Relaxed structures: Pnma SrCaGe(101) on Pmn21 Cu2ZnSiS4(110)

2 cells of SrCaGe(101) on 2 of Cu2ZnSiS4(110), with [010] along [1-10]; the film is strained by +0.1% and −1.6% in the plane and +0.6% along its normal. The learned potential PET-MAD placed the film on the substrate, for up to three pairs of terminations. DFT then relaxed up to 6 Å on each side of the interface, with the rest of the substrate held and the rest of the film rigid, and the same atoms of each slab alone.

The interface (32 Ca, 32 Cu, 32 Ge, 64 S, 16 Si, 32 Sr and 16 Zn atoms), relaxed in r2SCAN+rVV10:
224
Lattice="0 9.6847 0 -12.1971 0 0 0 0 56" pbc="T T F"
S -8.429 2.814 6.78
S -2.331 2.814 6.78
S -11.426 5.22 7.288
S -5.327 5.22 7.288
Zn -6.304 3.181 7.46
Zn -0.205 3.181 7.46
Cu -9.317 4.635 7.709
Cu -3.218 4.635 7.709
S -8.469 9.221 7.868
S -2.37 9.221 7.868
S -11.253 1.41 8.278
S -5.154 1.41 8.278
Si -9.083 1.481 8.327
Si -2.984 1.481 8.327
Cu -6.392 9.257 8.539
Cu -0.294 9.257 8.539
Si -12.13 5.767 9.225
Si -6.032 5.767 9.225
S -8.175 5.851 9.177
S -2.077 5.851 9.177
S -11.35 7.716 9.627
S -5.252 7.716 9.627
Cu -9.068 7.932 9.611
Cu -2.97 7.932 9.611
Cu -6.115 2.218 10.211
Cu -0.017 2.218 10.211
S -8.401 2.167 10.284
S -2.303 2.167 10.284
S -11.456 4.353 10.698
Zn -9.107 4.367 10.716
S -5.357 4.353 10.698
Zn -3.008 4.367 10.716
Zn -12.157 8.439 11.7
S -8.379 8.405 11.714
Zn -6.058 8.439 11.7
S -2.281 8.405 11.714
Cu -9.166 0.831 11.998
Cu -3.067 0.831 11.998
S -11.426 0.943 12.038
S -5.328 0.943 12.038
Cu -6.117 5.018 12.746
Cu -0.018 5.018 12.746
S -8.377 5.072 12.852
S -2.279 5.072 12.852
Si -9.103 7.062 13.204
Si -3.004 7.062 13.204
S -11.243 7.02 13.252
S -5.144 7.02 13.252
S -8.194 1.596 13.916
S -2.095 1.596 13.916
Si -12.152 1.554 13.964
Si -6.053 1.554 13.964
S -11.426 3.543 14.317
S -5.328 3.543 14.317
Cu -9.166 3.598 14.423
Cu -3.067 3.598 14.423
S -8.377 7.673 15.131
S -2.279 7.673 15.131
Cu -6.117 7.785 15.171
Cu -0.018 7.785 15.171
S -11.445 0.226 15.479
Zn -9.11 0.194 15.515
S -5.346 0.226 15.479
Zn -3.012 0.194 15.515
Zn -12.16 4.214 16.454
S -8.395 4.182 16.491
Zn -6.061 4.214 16.454
S -2.297 4.182 16.491
Cu -9.166 6.308 16.798
Cu -3.067 6.308 16.798
S -11.426 6.42 16.838
S -5.328 6.42 16.838
Cu -6.117 0.81 17.546
Cu -0.018 0.81 17.546
S -8.377 0.864 17.652
S -2.279 0.864 17.652
Si -9.103 2.854 18.005
Si -3.004 2.854 18.005
S -11.243 2.812 18.053
S -5.144 2.812 18.053
S -8.194 7.073 18.717
S -2.095 7.073 18.717
Si -12.152 7.031 18.765
Si -6.053 7.031 18.765
S -11.426 9.02 19.118
S -5.328 9.02 19.118
Cu -9.166 9.075 19.224
Cu -3.067 9.075 19.224
S -2.271 3.438 19.942
Cu -6.166 3.609 19.916
S -8.407 3.432 19.959
Cu -0.017 3.579 19.962
Zn -3.031 5.619 20.229
Zn -9.096 5.647 20.282
S -11.425 5.693 20.263
S -5.352 5.694 20.271
Zn -12.162 0.037 21.229
Zn -6.096 0.002 21.252
S -2.303 0.042 21.276
S -8.424 9.665 21.375
S -5.347 2.207 21.496
S -11.442 2.247 21.653
Cu -3.083 2.192 21.721
Cu -9.17 2.154 21.778
S -2.211 6.307 22.315
Cu -12.156 6.216 22.358
S -8.367 6.308 22.401
Cu -6.104 6.269 22.36
Si -2.987 8.275 22.67
S -11.279 8.255 22.802
S -5.104 8.261 22.819
Si -9.114 8.294 22.891
Si -5.976 2.788 23.453
Cu -3.187 4.691 23.457
Si -0.004 2.917 23.553
Cu -9.25 4.596 23.569
S -8.104 2.709 23.75
S -2.14 2.789 23.736
S -5.324 4.773 23.925
S -11.441 4.85 24.045
Cu -0.146 9.435 24.343
S -2.255 8.745 24.649
S -5.153 1.379 24.787
S -8.657 8.661 24.903
S -11.575 1.672 25.105
Cu -7.101 0.366 25.613
Zn -2.856 1.167 25.674
Sr -4.934 7.454 25.71
Zn -7.868 3.539 26.156
Sr -10.109 6.306 26.529
Sr -4.674 3.595 26.81
Ca -0.834 3.594 27.078
Ge -7.191 5.762 27.152
Ca -1.239 8.39 27.299
Sr -10.159 1.083 27.365
Ge -7.22 1.532 27.593
Ge -2.615 5.919 28.01
Ge -2.5 1.305 28.073
Ca -7.725 8.397 28.295
Ca -7.992 3.74 28.998
Ca -5.164 1.118 29.448
Ca -5.268 6.011 29.37
Ge -10.76 8.387 29.352
Ge -10.897 3.532 29.535
Ca -0.229 5.991 29.902
Ca -0.29 1.123 30.084
Sr -2.728 3.649 30.617
Sr -2.839 8.316 30.686
Sr -8.634 1.049 30.909
Sr -8.761 6.2 30.937
Ge -6.142 8.405 30.972
Ge -5.937 3.588 31.11
Ge -1.774 1.163 32.826
Sr -11.383 3.58 32.817
Ge -1.774 6.005 32.826
Sr -11.383 8.423 32.817
Sr -5.055 1.173 33.082
Sr -5.055 6.016 33.082
Ca -7.656 3.589 33.566
Ca -7.656 8.431 33.566
Ge -9.341 1.158 34.144
Ge -9.341 6 34.144
Ca -2.551 3.584 34.457
Ca -2.551 8.426 34.457
Ca -12.156 1.158 35.358
Ca -12.156 6 35.358
Ge -5.36 3.578 35.672
Ge -5.36 8.421 35.672
Ca -7.05 1.151 36.248
Ca -7.05 5.993 36.248
Sr -9.65 3.563 36.734
Sr -9.65 8.405 36.734
Sr -3.323 1.158 37.001
Ge -0.736 3.574 36.986
Sr -3.323 6 37.001
Ge -0.736 8.416 36.986
Ge -8.597 1.163 38.913
Sr -6.01 3.58 38.905
Ge -8.597 6.005 38.913
Sr -6.01 8.423 38.905
Sr -11.878 1.173 39.169
Sr -11.878 6.016 39.169
Ca -2.283 3.589 39.653
Ca -2.283 8.431 39.653
Ge -3.968 1.158 40.232
Ge -3.968 6 40.232
Ca -9.375 3.584 40.544
Ca -9.375 8.426 40.544
Ca -6.782 1.158 41.445
Ca -6.782 6 41.445
Ge -12.184 3.578 41.76
Ge -12.184 8.421 41.76
Ca -1.677 1.151 42.336
Ca -1.677 5.993 42.336
Sr -4.277 3.563 42.822
Sr -4.277 8.405 42.822
Sr -10.146 1.158 43.088
Ge -7.56 3.574 43.073
Sr -10.146 6 43.088
Ge -7.56 8.416 43.073
Ge -3.263 1.15 44.879
Ge -3.263 5.993 44.879
Sr -0.725 3.572 45.007
Sr -0.725 8.415 45.007
Sr -6.513 1.148 45.225
Sr -6.513 5.991 45.225
Ca -9.108 3.572 45.812
Ca -9.108 8.414 45.812
Ge -10.793 1.152 46.462
Ca -4.094 3.57 46.51
Ge -10.793 5.995 46.462
Ca -4.094 8.412 46.51
Ca -1.54 1.152 47.432
Ca -1.54 5.994 47.432
Ge -6.806 3.571 47.849
Ge -6.806 8.413 47.849
Ca -8.328 1.15 48.444
Ca -8.328 5.993 48.444
Sr -11.437 3.574 48.793
Ge -2.328 3.572 48.809
Sr -11.437 8.417 48.793
Ge -2.328 8.414 48.809
Sr -4.545 1.15 49.289
Sr -4.545 5.992 49.289

The strained slab of Pnma SrCaGe(101) alone (32 Ca, 32 Ge and 32 Sr atoms), relaxed in r2SCAN+rVV10:
96
Lattice="0 9.6847 0 -12.1971 0 0 0 0 35.84" pbc="T T F"
Sr -4.867 3.585 6.537
Sr -4.867 8.427 6.537
Ge -7.065 1.163 7.039
Ge -7.065 6.005 7.04
Sr -10.14 1.162 7.097
Sr -10.14 6.004 7.097
Ca -1.076 3.583 7.425
Ca -1.076 8.425 7.425
Ge -2.591 1.162 8.003
Ge -2.591 6.004 8.003
Ca -7.841 3.584 8.428
Ca -7.841 8.426 8.428
Ca -5.289 1.163 9.319
Ca -5.289 6.006 9.319
Ge -10.787 3.583 9.368
Ge -10.787 8.425 9.368
Ca -0.281 1.161 10.043
Ca -0.281 6.003 10.043
Sr -2.883 3.584 10.653
Sr -2.883 8.427 10.653
Sr -8.647 1.162 10.872
Sr -8.647 6.004 10.872
Ge -6.107 3.586 10.991
Ge -6.107 8.428 10.991
Ge -1.804 1.16 12.794
Sr -11.414 3.578 12.786
Ge -1.804 6.003 12.794
Sr -11.414 8.42 12.786
Sr -5.085 1.171 13.05
Sr -5.085 6.013 13.05
Ca -7.687 3.587 13.534
Ca -7.687 8.429 13.534
Ge -9.372 1.155 14.112
Ge -9.372 5.998 14.112
Ca -2.582 3.581 14.425
Ca -2.582 8.423 14.425
Ca -12.186 1.155 15.326
Ca -12.186 5.997 15.326
Ge -5.391 3.576 15.64
Ge -5.391 8.418 15.64
Ca -7.081 1.149 16.217
Ca -7.081 5.991 16.217
Sr -9.681 3.561 16.703
Sr -9.681 8.403 16.703
Sr -3.353 1.155 16.969
Ge -0.767 3.571 16.954
Sr -3.353 5.997 16.969
Ge -0.767 8.413 16.954
Ge -8.628 1.16 18.881
Sr -6.041 3.578 18.873
Ge -8.628 6.003 18.881
Sr -6.041 8.42 18.873
Sr -11.909 1.171 19.137
Sr -11.909 6.013 19.137
Ca -2.314 3.587 19.621
Ca -2.314 8.429 19.621
Ge -3.999 1.155 20.2
Ge -3.999 5.998 20.2
Ca -9.405 3.581 20.513
Ca -9.405 8.423 20.513
Ca -6.813 1.155 21.413
Ca -6.813 5.997 21.413
Ge -0.017 3.576 21.728
Ge -0.017 8.418 21.728
Ca -1.708 1.149 22.304
Ca -1.708 5.991 22.304
Sr -4.308 3.561 22.79
Sr -4.308 8.403 22.79
Ge -7.591 3.571 23.041
Ge -7.591 8.413 23.041
Sr -10.177 1.155 23.056
Sr -10.177 5.997 23.056
Ge -3.293 1.148 24.847
Ge -3.293 5.99 24.847
Sr -0.756 3.57 24.975
Sr -0.756 8.412 24.975
Sr -6.544 1.146 25.194
Sr -6.544 5.988 25.194
Ca -9.139 3.57 25.78
Ca -9.139 8.412 25.78
Ge -10.823 1.15 26.43
Ge -10.823 5.992 26.43
Ca -4.125 3.568 26.477
Ca -4.125 8.41 26.477
Ca -1.571 1.149 27.4
Ca -1.571 5.992 27.4
Ge -6.837 3.568 27.817
Ge -6.837 8.41 27.817
Ca -8.359 1.148 28.412
Ca -8.359 5.99 28.412
Sr -11.468 3.572 28.761
Ge -2.359 3.57 28.777
Sr -11.468 8.414 28.761
Ge -2.359 8.412 28.777
Sr -4.575 1.147 29.257
Sr -4.575 5.99 29.257
